Relaxed structures from a DFT study of one Li atom on free-standing monolayer 1H-MoSe2 with a vacancy of one Mo and three of its Se neighbours (cut from the upper face)

They can include metastable forms and reference structures, such as a clean host or a free molecule. Learned potentials proposed many of the starting structures, and made any amorphous part.

A slab (LiMo26Se51, net moment 1 μB), relaxed in r2SCAN+rVV10:
78
Lattice="14.8664 8.5831 0 -14.8664 8.5831 0 0 0 17" pbc="T T F"
Se 9.839 7.637 6.503
Se -3.36 13.288 6.477
Se 3.336 13.332 6.506
Se 0.001 13.392 6.487
Se -3.208 1.936 6.565
Se 3.277 1.946 6.567
Se -1.602 4.75 6.604
Se 1.631 4.725 6.629
Se 8.215 4.748 6.559
Se -8.237 4.774 6.594
Se -4.923 4.761 6.607
Se 4.939 4.775 6.603
Se -6.584 7.623 6.602
Se -3.275 7.628 6.62
Se 0.013 7.614 6.646
Se 3.286 7.637 6.619
Se 6.584 7.641 6.595
Se -9.899 7.673 6.561
Se 13.229 7.694 6.555
Se -8.262 10.483 6.6
Se -4.948 10.465 6.592
Se -1.623 10.495 6.607
Se 1.643 10.507 6.617
Se 4.963 10.486 6.598
Se 8.28 10.501 6.589
Se -13.476 7.864 7.072
Mo -1.773 14.358 8.026
Mo 11.532 8.485 8.087
Mo 1.733 14.324 8.093
Mo -9.927 5.749 8.217
Mo 6.602 5.727 8.245
Mo 9.897 5.718 8.168
Mo -11.498 8.63 8.208
Mo 8.26 8.585 8.238
Mo -6.602 11.44 8.238
Mo 6.619 11.444 8.248
Mo 9.95 11.418 8.239
Mo -3.298 11.456 8.233
Mo -0.002 11.531 8.234
Mo 3.316 11.472 8.246
Mo 1.694 2.819 8.289
Mo -1.614 2.878 8.285
Mo 4.954 2.863 8.257
Mo -6.583 5.719 8.258
Mo -3.272 5.713 8.267
Mo 0.009 5.684 8.295
Mo 3.296 5.724 8.27
Mo -8.242 8.573 8.26
Mo -4.941 8.577 8.267
Mo -1.637 8.598 8.284
Mo 1.653 8.604 8.286
Mo 4.949 8.59 8.268
Se -0.004 1.381 9.26
Se -3.295 13.429 9.835
Se -0.037 13.663 9.772
Se -4.93 4.735 9.907
Se 1.675 4.696 9.936
Se -8.272 4.783 9.886
Se 4.964 4.771 9.912
Se -9.932 7.622 9.901
Se -6.594 7.62 9.922
Se -3.289 7.628 9.931
Se 0.01 7.626 9.94
Se 3.303 7.638 9.936
Se 6.618 7.634 9.908
Se 9.954 7.584 9.856
Se 11.639 10.327 9.854
Se -11.555 10.435 9.94
Se -8.246 10.493 9.906
Se -4.94 10.505 9.904
Se 4.957 10.512 9.912
Se 8.285 10.491 9.899
Se -1.629 10.553 9.904
Se 1.639 10.566 9.906
Se -6.591 13.358 9.872
Se 3.271 13.425 9.868
Se -1.651 4.711 9.951
Li -2.305 15.822 10.523

A slab (LiMo26Se51, net moment 1 μB), relaxed in r2SCAN+rVV10:
78
Lattice="14.8664 8.5831 0 -14.8664 8.5831 0 0 0 17" pbc="T T F"
Se -3.32 13.309 6.141
Se 0 13.34 6.114
Se 3.269 1.947 6.233
Se -8.255 4.78 6.248
Se 8.239 4.757 6.22
Se 6.587 7.633 6.243
Se 9.86 7.646 6.164
Se -9.905 7.676 6.212
Se -4.953 10.47 6.239
Se 4.956 10.481 6.239
Se 8.268 10.503 6.249
Se 3.311 13.337 6.162
Se -3.238 1.953 6.252
Se -1.611 4.739 6.284
Se 1.62 4.715 6.287
Se -4.941 4.769 6.272
Se 4.946 4.767 6.256
Se -6.593 7.628 6.259
Se -3.287 7.615 6.279
Se 0.008 7.601 6.295
Se 3.289 7.619 6.266
Se -8.264 10.486 6.255
Se -1.633 10.475 6.253
Se 1.644 10.484 6.254
Se 13.318 7.772 6.429
Se -13.456 7.869 6.723
Mo -1.679 14.305 7.707
Mo 1.659 14.298 7.736
Mo 9.925 5.73 7.835
Mo 11.499 8.528 7.782
Mo -4.952 2.858 7.917
Mo 4.955 2.861 7.915
Mo -6.603 5.727 7.919
Mo -3.293 5.712 7.94
Mo 3.298 5.71 7.922
Mo 6.608 5.726 7.897
Mo -9.947 5.753 7.869
Mo -11.492 8.625 7.869
Mo -8.25 8.575 7.916
Mo -4.948 8.585 7.921
Mo -1.642 8.585 7.934
Mo 1.654 8.589 7.929
Mo 4.948 8.584 7.913
Mo 8.253 8.577 7.893
Mo -6.599 11.441 7.892
Mo 6.599 11.444 7.897
Mo -3.301 11.454 7.88
Mo 0.001 11.499 7.88
Mo 3.307 11.46 7.886
Mo 1.683 2.817 7.955
Mo -1.648 2.876 7.965
Mo 0.013 5.685 7.956
Se 0.004 1.444 9.105
Se 9.947 7.591 9.521
Se -6.573 13.363 9.524
Se -3.251 13.429 9.474
Se 3.235 13.422 9.495
Se 6.567 13.366 9.538
Se -0.02 13.58 9.46
Se 1.683 4.697 9.595
Se -4.964 4.754 9.581
Se -1.65 4.756 9.626
Se 4.972 4.768 9.566
Se -9.936 7.617 9.562
Se -6.603 7.632 9.58
Se -3.302 7.64 9.588
Se 0.014 7.633 9.592
Se 3.306 7.628 9.581
Se 6.614 7.63 9.561
Se -11.552 10.435 9.6
Se 11.559 10.355 9.551
Se -8.244 10.496 9.562
Se -4.938 10.515 9.558
Se -1.638 10.541 9.551
Se 1.643 10.543 9.55
Se 4.942 10.507 9.559
Se 8.248 10.485 9.555
Li -1.315 2.582 10.886

A slab (LiMo26Se51, net moment 1 μB), relaxed in r2SCAN+rVV10:
78
Lattice="14.8664 8.5831 0 -14.8664 8.5831 0 0 0 17" pbc="T T F"
Se -3.364 13.286 6.742
Se 9.867 7.639 6.808
Se 0.007 13.318 6.754
Se 3.328 13.314 6.796
Se -3.221 1.932 6.884
Se 3.269 1.932 6.886
Se -1.611 4.73 6.91
Se 1.634 4.713 6.927
Se -4.937 4.752 6.899
Se 4.947 4.756 6.899
Se -6.601 7.612 6.89
Se -3.284 7.612 6.901
Se 0.012 7.587 6.933
Se 3.294 7.613 6.907
Se 6.594 7.621 6.885
Se -9.915 7.663 6.862
Se -4.963 10.45 6.865
Se -8.268 10.47 6.892
Se -1.626 10.468 6.885
Se 1.65 10.468 6.897
Se 4.965 10.465 6.881
Se 8.276 10.484 6.885
Se -6.635 13.329 6.86
Se 6.616 13.345 6.884
Se 13.28 7.716 7.015
Se -13.445 7.829 7.336
Mo -1.722 14.22 8.34
Mo 11.502 8.511 8.438
Mo 1.697 14.268 8.388
Mo -6.598 5.711 8.547
Mo 6.607 5.714 8.539
Mo -11.498 8.609 8.531
Mo -4.949 8.566 8.547
Mo 8.263 8.563 8.536
Mo -6.601 11.424 8.525
Mo -3.312 11.439 8.499
Mo 3.316 11.443 8.529
Mo 6.61 11.428 8.536
Mo 9.929 11.418 8.544
Mo 0.011 11.494 8.516
Mo -4.942 14.298 8.471
Mo 4.926 14.316 8.51
Mo 1.709 2.841 8.612
Mo -1.655 2.885 8.614
Mo -3.285 5.707 8.558
Mo 0.008 5.665 8.591
Mo 3.302 5.71 8.564
Mo -8.253 8.561 8.555
Mo -1.642 8.576 8.563
Mo 1.657 8.576 8.572
Mo 4.955 8.572 8.555
Mo -9.906 11.431 8.559
Li -0.253 16.349 9.394
Se 0.005 1.579 9.813
Se -3.276 13.39 10.119
Se 3.261 13.392 10.147
Se -0.017 13.599 10.114
Se -4.949 4.738 10.203
Se 1.688 4.716 10.249
Se 4.974 4.759 10.209
Se -9.929 7.596 10.208
Se -6.598 7.612 10.21
Se -3.299 7.625 10.215
Se 0.004 7.614 10.227
Se 3.311 7.624 10.225
Se 6.62 7.618 10.203
Se 9.95 7.573 10.167
Se -11.535 10.43 10.247
Se 11.582 10.353 10.186
Se -8.237 10.481 10.202
Se -4.938 10.493 10.185
Se -1.641 10.534 10.176
Se 1.644 10.531 10.192
Se 4.955 10.492 10.2
Se 8.268 10.474 10.195
Se -6.575 13.347 10.161
Se 6.583 13.349 10.176
Se -1.674 4.731 10.258

A slab (LiMo26Se51, net moment 1 μB), relaxed in r2SCAN+rVV10:
78
Lattice="14.8664 8.5831 0 -14.8664 8.5831 0 0 0 17" pbc="T T F"
Li 0.121 15.472 6.104
Se 9.825 7.651 7.435
Se -3.365 13.294 7.405
Se -0.007 13.33 7.383
Se 3.357 13.314 7.433
Se -3.254 1.966 7.505
Se 3.282 1.958 7.519
Se -8.242 4.78 7.543
Se 8.219 4.759 7.512
Se 6.573 7.634 7.538
Se -9.887 7.677 7.509
Se -4.957 10.472 7.537
Se -1.641 10.47 7.536
Se 1.652 10.471 7.542
Se 4.961 10.475 7.538
Se 8.263 10.507 7.534
Se -1.62 4.741 7.561
Se 1.616 4.718 7.577
Se -4.941 4.785 7.552
Se 4.938 4.774 7.553
Se -6.59 7.636 7.555
Se -3.289 7.626 7.566
Se 0.001 7.597 7.588
Se 3.284 7.619 7.562
Se 13.204 7.737 7.551
Se -8.262 10.493 7.554
Se -13.407 7.858 7.973
Mo -1.756 14.327 8.949
Mo 11.47 8.549 9.044
Mo 1.727 14.284 9.001
Mo 9.911 5.741 9.111
Mo 0.001 11.493 9.15
Mo 1.685 2.814 9.235
Mo -4.941 2.865 9.184
Mo -1.638 2.863 9.233
Mo 4.953 2.867 9.21
Mo -6.595 5.732 9.209
Mo -3.288 5.719 9.217
Mo -0.004 5.676 9.243
Mo 3.289 5.715 9.217
Mo 6.598 5.73 9.194
Mo -9.934 5.752 9.162
Mo -11.473 8.641 9.161
Mo -8.246 8.581 9.214
Mo -4.943 8.588 9.217
Mo -1.647 8.589 9.223
Mo 1.648 8.586 9.223
Mo 4.941 8.582 9.211
Mo 8.248 8.579 9.177
Mo -6.6 11.449 9.189
Mo 6.604 11.446 9.191
Mo -3.3 11.466 9.165
Mo 3.309 11.46 9.178
Se -0.019 1.36 10.17
Se -0.035 13.608 10.678
Se -8.285 4.783 10.834
Se 8.291 4.792 10.817
Se 9.954 7.606 10.801
Se 11.591 10.363 10.804
Se -4.931 10.523 10.85
Se 1.631 10.549 10.835
Se 8.27 10.491 10.84
Se -1.631 10.555 10.833
Se 3.249 13.417 10.794
Se -3.262 13.455 10.757
Se -1.666 4.701 10.896
Se 1.663 4.687 10.883
Se -4.948 4.751 10.862
Se 4.962 4.774 10.864
Se -9.929 7.621 10.857
Se -6.596 7.634 10.876
Se -3.294 7.634 10.881
Se 0 7.621 10.884
Se 3.295 7.629 10.881
Se 6.614 7.636 10.856
Se -11.56 10.443 10.895
Se -8.244 10.504 10.86
Se 4.944 10.508 10.853

A slab (LiMo26Se51, net moment 1 μB), relaxed in r2SCAN+rVV10:
78
Lattice="14.8664 8.5831 0 -14.8664 8.5831 0 0 0 17" pbc="T T F"
Li -0.014 2.811 6.433
Se -9.89 7.648 7.14
Se 9.884 7.645 7.136
Se -3.317 13.312 7.112
Se -0.001 13.309 7.067
Se 3.314 13.314 7.113
Se -3.179 1.94 7.21
Se 3.185 1.94 7.209
Se -8.248 4.761 7.19
Se -4.941 4.762 7.208
Se -1.6 4.763 7.232
Se 1.598 4.759 7.231
Se 4.94 4.761 7.208
Se 8.245 4.759 7.189
Se -6.598 7.627 7.205
Se -3.292 7.627 7.228
Se 3.29 7.627 7.227
Se 6.595 7.627 7.204
Se -8.291 10.487 7.206
Se -4.966 10.473 7.194
Se -1.643 10.476 7.217
Se 1.642 10.476 7.217
Se 4.964 10.474 7.194
Se 8.291 10.488 7.205
Se 0 7.622 7.255
Se -13.392 7.799 7.527
Se 13.378 7.788 7.5
Mo -1.652 14.274 8.679
Mo 1.648 14.275 8.681
Mo -11.497 8.559 8.786
Mo 11.494 8.551 8.778
Mo -6.615 11.434 8.847
Mo -3.314 11.449 8.842
Mo 3.312 11.45 8.842
Mo 6.614 11.434 8.846
Mo -0.001 11.49 8.846
Mo -4.931 14.317 8.809
Mo 4.929 14.318 8.811
Mo -4.918 2.856 8.861
Mo -1.574 2.877 8.94
Mo 1.58 2.87 8.937
Mo 4.919 2.856 8.863
Mo -6.601 5.717 8.856
Mo -3.3 5.712 8.876
Mo -0.001 5.718 8.922
Mo 3.298 5.712 8.875
Mo 6.6 5.718 8.856
Mo -8.266 8.567 8.857
Mo -4.956 8.583 8.871
Mo -1.65 8.588 8.894
Mo 1.649 8.588 8.894
Mo 4.954 8.583 8.87
Mo 8.265 8.566 8.855
Se -0.001 1.517 10.177
Se -3.244 13.415 10.44
Se 3.241 13.415 10.44
Se -0.002 13.565 10.435
Se -4.957 4.751 10.521
Se 4.956 4.753 10.521
Se -9.945 7.598 10.506
Se -6.615 7.623 10.52
Se -3.313 7.627 10.538
Se 3.312 7.626 10.538
Se 6.615 7.624 10.519
Se 9.944 7.597 10.504
Se -11.599 10.391 10.52
Se 11.602 10.386 10.513
Se -8.277 10.487 10.505
Se -4.957 10.505 10.515
Se -1.649 10.538 10.514
Se 1.648 10.538 10.513
Se 4.956 10.505 10.514
Se 8.278 10.486 10.503
Se -6.58 13.355 10.484
Se 6.578 13.355 10.484
Se -1.671 4.742 10.567
Se 1.67 4.737 10.564
Se 0 7.646 10.566

A slab (LiMo26Se51, net moment 1 μB), relaxed in r2SCAN+rVV10:
78
Lattice="14.8664 8.5831 0 -14.8664 8.5831 0 0 0 17" pbc="T T F"
Li 0.138 15.461 6.107
Se 9.83 7.658 7.449
Se -3.377 13.29 7.398
Se 0 13.334 7.401
Se 3.355 13.311 7.442
Se -3.266 1.965 7.488
Se 3.28 1.953 7.52
Se -1.621 4.749 7.547
Se -8.243 4.775 7.543
Se -4.945 4.784 7.548
Se 8.218 4.759 7.518
Se 6.578 7.634 7.546
Se -9.89 7.672 7.512
Se 13.189 7.725 7.539
Se -4.963 10.469 7.535
Se -1.638 10.472 7.535
Se 1.656 10.47 7.546
Se 4.961 10.472 7.545
Se 8.259 10.504 7.536
Se 1.628 4.717 7.579
Se 4.94 4.775 7.56
Se -6.595 7.635 7.554
Se -3.29 7.629 7.559
Se 0.006 7.597 7.586
Se 3.289 7.62 7.568
Se -8.267 10.491 7.557
Se -13.416 7.846 7.989
Mo 11.488 8.561 9.043
Mo -1.766 14.308 8.953
Mo 1.749 14.293 9.024
Mo 9.915 5.734 9.116
Mo 1.682 2.817 9.238
Mo -4.944 2.862 9.181
Mo -1.659 2.86 9.207
Mo 4.95 2.867 9.213
Mo -9.93 5.743 9.166
Mo -6.597 5.73 9.208
Mo -3.288 5.72 9.208
Mo -0.002 5.671 9.237
Mo 3.292 5.717 9.224
Mo 6.6 5.73 9.202
Mo -11.474 8.637 9.164
Mo -8.249 8.578 9.216
Mo -4.945 8.584 9.214
Mo -1.647 8.587 9.218
Mo 1.651 8.585 9.226
Mo 4.945 8.581 9.219
Mo 8.25 8.582 9.186
Mo -6.603 11.446 9.191
Mo 6.606 11.444 9.196
Mo -3.304 11.464 9.161
Mo 0.006 11.49 9.153
Mo 3.312 11.457 9.186
Se -0.03 1.34 10.107
Se -0.031 13.605 10.677
Se -8.28 4.782 10.837
Se 8.293 4.789 10.821
Se 9.964 7.607 10.797
Se 11.588 10.372 10.809
Se -4.933 10.519 10.848
Se 1.631 10.545 10.842
Se 8.272 10.494 10.845
Se -1.633 10.551 10.83
Se -3.263 13.445 10.765
Se 3.263 13.412 10.811
Se -1.669 4.692 10.882
Se 1.66 4.689 10.886
Se -4.946 4.753 10.857
Se 4.962 4.772 10.87
Se -9.932 7.613 10.861
Se -6.597 7.631 10.874
Se -3.293 7.631 10.876
Se -0.002 7.615 10.879
Se 3.296 7.63 10.887
Se 6.618 7.635 10.865
Se -11.565 10.439 10.893
Se -8.248 10.501 10.862
Se 4.948 10.506 10.86

A slab (LiMo26Se51, net moment 1 μB), relaxed in r2SCAN+rVV10:
78
Lattice="14.8664 8.5831 0 -14.8664 8.5831 0 0 0 17" pbc="T T F"
Se 3.36 13.301 6.742
Se -9.87 7.653 6.807
Se -3.33 13.326 6.793
Se -0.009 13.329 6.75
Se -3.267 1.945 6.886
Se 3.218 1.947 6.884
Se -1.635 4.727 6.926
Se 1.609 4.742 6.91
Se -8.235 4.759 6.86
Se -4.948 4.768 6.898
Se 4.935 4.764 6.898
Se 8.248 4.774 6.882
Se -6.596 7.634 6.885
Se -3.296 7.626 6.905
Se -0.013 7.599 6.932
Se 3.282 7.624 6.901
Se 6.598 7.625 6.889
Se 9.911 7.675 6.858
Se -8.278 10.496 6.884
Se -4.967 10.477 6.879
Se -1.651 10.481 6.895
Se 1.625 10.48 6.885
Se 4.961 10.463 6.864
Se 8.266 10.484 6.891
Se -13.287 7.736 7.018
Se 13.434 7.837 7.31
Mo 1.715 14.234 8.34
Mo -11.503 8.525 8.437
Mo -1.695 14.28 8.383
Mo -6.609 5.726 8.538
Mo 6.596 5.723 8.546
Mo 9.938 5.746 8.507
Mo -8.264 8.576 8.535
Mo 4.948 8.58 8.547
Mo 11.497 8.616 8.524
Mo -9.931 11.431 8.544
Mo -6.612 11.44 8.534
Mo 6.599 11.436 8.524
Mo -3.318 11.456 8.526
Mo -0.013 11.506 8.515
Mo 3.31 11.452 8.498
Mo 4.939 14.312 8.47
Mo -1.706 2.857 8.612
Mo 1.652 2.897 8.615
Mo -3.304 5.721 8.563
Mo -0.01 5.678 8.591
Mo 3.283 5.719 8.558
Mo -4.957 8.584 8.553
Mo -1.659 8.588 8.571
Mo 1.64 8.588 8.563
Mo 8.252 8.574 8.553
Mo 9.905 11.443 8.557
Li 0.238 16.389 9.35
Se -0.008 1.605 9.837
Se -3.262 13.406 10.143
Se 3.272 13.404 10.118
Se 0.013 13.613 10.114
Se -1.691 4.73 10.249
Se -4.976 4.77 10.208
Se 4.948 4.751 10.203
Se -9.952 7.586 10.167
Se -6.621 7.63 10.202
Se -3.312 7.636 10.224
Se -0.006 7.628 10.227
Se 3.297 7.638 10.215
Se 6.597 7.625 10.208
Se 9.929 7.608 10.205
Se -11.583 10.366 10.185
Se 11.535 10.438 10.243
Se -8.269 10.487 10.194
Se -4.956 10.505 10.198
Se -1.646 10.544 10.191
Se 1.639 10.547 10.176
Se 4.936 10.506 10.184
Se 8.237 10.493 10.201
Se -6.584 13.362 10.174
Se 6.572 13.36 10.16
Se 1.672 4.745 10.258

A slab (LiMo26Se51, net moment 1 μB), relaxed in r2SCAN+rVV10:
78
Lattice="14.8664 8.5831 0 -14.8664 8.5831 0 0 0 17" pbc="T T F"
Li -0.254 1.089 6.728
Se 0.006 13.312 6.739
Se 9.839 7.637 6.779
Se -9.901 7.677 6.849
Se -3.341 13.276 6.769
Se 3.33 13.32 6.79
Se -3.169 1.962 6.857
Se 3.248 1.953 6.867
Se 1.607 4.742 6.927
Se -8.247 4.779 6.879
Se -4.926 4.784 6.893
Se -1.601 4.774 6.92
Se 4.94 4.769 6.897
Se 8.233 4.753 6.86
Se -6.592 7.633 6.896
Se -3.283 7.632 6.919
Se 0.009 7.616 6.943
Se 3.29 7.623 6.911
Se 6.586 7.632 6.881
Se 13.182 7.644 6.861
Se -8.272 10.49 6.898
Se -4.958 10.468 6.883
Se -1.632 10.473 6.895
Se 1.654 10.477 6.896
Se 4.968 10.476 6.877
Se 8.291 10.505 6.875
Se -13.435 7.833 7.33
Mo -1.694 14.276 8.317
Mo 11.487 8.534 8.382
Mo 1.674 14.271 8.361
Mo -4.908 2.863 8.524
Mo -6.594 5.726 8.546
Mo 6.606 5.725 8.537
Mo 9.927 5.732 8.465
Mo -9.943 5.752 8.502
Mo -11.492 8.631 8.503
Mo 8.266 8.576 8.518
Mo -6.603 11.442 8.534
Mo 6.617 11.443 8.526
Mo -3.304 11.451 8.522
Mo 0.008 11.493 8.516
Mo 3.319 11.458 8.525
Mo 1.659 2.832 8.582
Mo -1.592 2.92 8.619
Mo 4.939 2.862 8.555
Mo -3.287 5.726 8.571
Mo 0.002 5.707 8.607
Mo 3.297 5.716 8.564
Mo -8.253 8.575 8.554
Mo -4.948 8.586 8.563
Mo -1.641 8.594 8.582
Mo 1.657 8.593 8.578
Mo 4.954 8.585 8.554
Se -0.028 1.417 9.648
Se 9.967 7.604 10.143
Se 11.607 10.356 10.148
Se -3.253 13.431 10.107
Se 3.244 13.417 10.134
Se -0.027 13.58 10.078
Se -4.948 4.745 10.203
Se 1.671 4.703 10.235
Se 4.967 4.769 10.207
Se -9.939 7.617 10.196
Se -6.604 7.625 10.215
Se -3.301 7.641 10.233
Se 0.01 7.644 10.248
Se 3.312 7.631 10.227
Se 6.628 7.634 10.196
Se -11.574 10.432 10.238
Se -8.255 10.498 10.199
Se -4.943 10.514 10.202
Se -1.634 10.549 10.195
Se 1.652 10.548 10.194
Se 4.963 10.509 10.195
Se 8.291 10.493 10.172
Se -6.571 13.368 10.162
Se 6.58 13.363 10.167
Se -1.661 4.754 10.272

A slab (LiMo26Se51, net moment 1 μB), relaxed in r2SCAN+rVV10:
78
Lattice="14.8664 8.5831 0 -14.8664 8.5831 0 0 0 17" pbc="T T F"
Se 8.239 4.771 6.744
Se -3.288 13.353 6.72
Se -3.248 1.929 6.753
Se 4.904 4.741 6.798
Se -8.293 4.793 6.829
Se -4.965 4.77 6.793
Se -1.629 4.753 6.796
Se -6.636 7.63 6.79
Se -3.303 7.637 6.776
Se 0.003 7.602 6.824
Se 3.283 7.629 6.796
Se 6.601 7.638 6.765
Se 9.958 7.68 6.758
Se -8.32 10.478 6.796
Se -4.969 10.489 6.759
Se -1.636 10.51 6.788
Se 1.632 10.518 6.82
Se 4.94 10.508 6.796
Se 8.252 10.503 6.785
Se 3.297 13.415 6.849
Se 0.094 13.459 6.844
Se 1.623 4.686 6.857
Se -10.007 7.635 6.885
Se -11.75 10.354 6.914
Se -1.213 16.436 7.344
Mo -3.301 5.734 8.437
Mo 6.594 5.723 8.413
Mo 9.922 5.733 8.385
Mo -4.963 8.589 8.428
Mo -1.663 8.595 8.446
Mo 4.953 8.583 8.438
Mo 8.267 8.582 8.428
Mo 11.585 8.608 8.408
Mo -6.624 11.449 8.41
Mo 9.918 11.43 8.437
Mo -3.317 11.458 8.42
Mo -1.733 14.329 8.372
Mo 4.906 2.845 8.475
Mo -1.73 2.901 8.488
Mo -9.928 5.733 8.527
Mo -6.609 5.729 8.458
Mo -0.011 5.682 8.49
Mo 3.283 5.731 8.466
Mo -8.267 8.581 8.469
Mo 1.647 8.594 8.466
Mo 6.604 11.444 8.455
Mo -0.026 11.486 8.467
Mo 3.305 11.456 8.474
Mo 1.667 2.899 8.63
Mo 1.731 14.267 8.61
Mo -11.52 8.562 8.675
Se -0.067 1.614 9.66
Se 8.265 4.784 10.049
Se -8.234 4.755 10.132
Se -4.949 4.76 10.094
Se -1.699 4.755 10.143
Se 4.964 4.779 10.095
Se -6.588 7.64 10.109
Se -3.316 7.643 10.096
Se -0.017 7.636 10.112
Se 3.309 7.649 10.114
Se 6.618 7.622 10.08
Se 9.956 7.607 10.064
Se 11.552 10.422 10.125
Se -8.256 10.518 10.097
Se -4.97 10.508 10.073
Se -1.681 10.51 10.098
Se 1.622 10.512 10.117
Se 4.963 10.472 10.111
Se 8.265 10.478 10.095
Se -3.335 13.394 10.071
Se -0.116 13.442 10.135
Se 1.654 16.178 10.133
Se 1.665 4.808 10.201
Se -9.829 7.637 10.222
Se 3.332 13.288 10.213
Se 3.332 1.934 10.252
Li -0.816 16.399 10.28

A slab (LiMo26Se51, net moment 1 μB), relaxed in r2SCAN+rVV10:
78
Lattice="14.8664 8.5831 0 -14.8664 8.5831 0 0 0 17" pbc="T T F"
Se 9.92 7.66 6.742
Se -3.187 1.954 6.814
Se 4.912 4.73 6.824
Se -8.281 4.784 6.826
Se -4.949 4.763 6.806
Se -1.595 4.756 6.833
Se -6.621 7.623 6.801
Se -3.299 7.619 6.798
Se 0.009 7.596 6.84
Se 3.298 7.606 6.816
Se 6.602 7.621 6.785
Se -8.31 10.47 6.809
Se -4.959 10.481 6.776
Se -1.645 10.473 6.792
Se 1.659 10.471 6.799
Se 4.963 10.485 6.792
Se 8.276 10.494 6.797
Se -6.604 13.349 6.773
Se -3.253 13.338 6.751
Se 0.057 13.356 6.757
Se 3.312 13.378 6.794
Se 3.07 1.789 6.885
Se 1.621 4.715 6.882
Se -9.98 7.64 6.856
Se -1.386 16.36 7.165
Li 0.562 0.598 7.626
Mo 6.607 5.711 8.437
Mo -4.958 8.583 8.447
Mo 8.271 8.568 8.442
Mo 11.53 8.567 8.385
Mo -6.61 11.437 8.429
Mo -3.305 11.446 8.437
Mo 0.002 11.441 8.443
Mo 3.314 11.444 8.447
Mo -4.914 14.32 8.409
Mo -1.623 14.262 8.388
Mo -4.936 2.852 8.456
Mo -6.603 5.722 8.466
Mo -3.296 5.722 8.464
Mo 0.001 5.705 8.53
Mo 3.292 5.725 8.502
Mo -8.263 8.567 8.474
Mo -1.656 8.581 8.462
Mo 1.661 8.581 8.476
Mo 4.961 8.579 8.453
Mo -9.96 11.404 8.485
Mo 6.61 11.435 8.454
Mo 1.655 14.233 8.475
Mo 4.92 14.318 8.493
Mo -1.632 2.943 8.562
Mo -11.52 8.56 8.617
Mo 1.68 2.952 8.659
Se 1.358 16.302 9.683
Se -0.058 1.792 9.98
Se -4.953 4.751 10.116
Se 4.976 4.752 10.115
Se -6.592 7.628 10.121
Se -3.314 7.638 10.115
Se 3.323 7.649 10.136
Se 6.621 7.615 10.099
Se 9.954 7.607 10.09
Se -0.005 7.657 10.14
Se 11.57 10.399 10.116
Se -8.252 10.497 10.104
Se -4.957 10.5 10.094
Se -1.656 10.498 10.102
Se 1.653 10.502 10.109
Se 4.962 10.486 10.111
Se 8.272 10.476 10.102
Se 3.262 13.331 10.142
Se 6.607 13.341 10.118
Se -6.576 13.356 10.068
Se -3.278 13.388 10.075
Se -0.053 13.366 10.114
Se -1.694 4.794 10.193
Se -9.877 7.621 10.207
Se -11.54 10.496 10.25
Se 1.666 4.843 10.257

A slab (LiMo26Se51, net moment 1 μB), relaxed in r2SCAN+rVV10:
78
Lattice="14.8664 8.5831 0 -14.8664 8.5831 0 0 0 17" pbc="T T F"
Se -3.339 1.926 6.776
Se 0.002 1.933 6.812
Se -1.678 4.857 6.772
Se 1.682 4.878 6.763
Se -9.808 7.597 6.785
Se 9.837 7.617 6.81
Se -11.545 10.495 6.76
Se -3.346 13.292 6.807
Se -0.001 13.307 6.776
Se 3.353 13.281 6.808
Se -4.953 4.753 6.905
Se 4.954 4.75 6.899
Se -6.575 7.613 6.916
Se 6.584 7.613 6.92
Se -3.309 7.654 6.909
Se -0.001 7.682 6.89
Se 3.312 7.654 6.913
Se -8.266 10.481 6.906
Se -4.973 10.474 6.916
Se -1.65 10.498 6.908
Se 1.65 10.495 6.91
Se 4.976 10.467 6.921
Se 8.263 10.478 6.916
Se -6.635 13.33 6.909
Se 6.64 13.32 6.911
Se -13.313 7.694 7.102
Se 13.315 7.705 7.082
Mo -1.655 2.944 8.346
Mo 1.61 2.968 8.307
Mo -11.451 8.516 8.364
Mo 11.487 8.55 8.393
Mo 1.707 14.238 8.379
Mo -1.7 14.254 8.376
Mo -3.285 5.723 8.537
Mo -0.003 5.717 8.481
Mo 3.284 5.718 8.538
Mo -9.965 11.407 8.524
Mo 9.953 11.411 8.538
Mo -0.001 11.488 8.543
Mo -4.936 14.313 8.514
Mo 4.942 14.306 8.513
Mo -6.588 5.708 8.572
Mo 6.588 5.706 8.571
Mo -8.256 8.556 8.552
Mo -4.95 8.58 8.585
Mo -1.654 8.598 8.565
Mo 1.653 8.595 8.567
Mo 4.955 8.575 8.59
Mo 8.259 8.555 8.562
Mo -6.622 11.427 8.571
Mo 3.319 11.446 8.559
Mo 6.62 11.423 8.579
Mo -3.317 11.453 8.555
Li -0.061 0.317 8.861
Se -3.081 1.796 10.103
Se 3.039 1.786 10.058
Se -1.6 4.698 10.139
Se 1.593 4.696 10.132
Se 0 13.577 10.12
Se -4.912 4.731 10.206
Se 4.909 4.718 10.2
Se -9.967 7.62 10.173
Se -6.611 7.618 10.232
Se -3.287 7.611 10.225
Se -0.002 7.599 10.192
Se 3.287 7.606 10.227
Se 6.613 7.609 10.238
Se 9.98 7.621 10.174
Se -8.317 10.471 10.203
Se -4.956 10.499 10.233
Se -1.643 10.527 10.211
Se 1.64 10.525 10.211
Se 4.955 10.492 10.24
Se 8.308 10.47 10.217
Se -6.587 13.357 10.201
Se -3.262 13.414 10.162
Se 3.269 13.404 10.165
Se 6.59 13.356 10.205
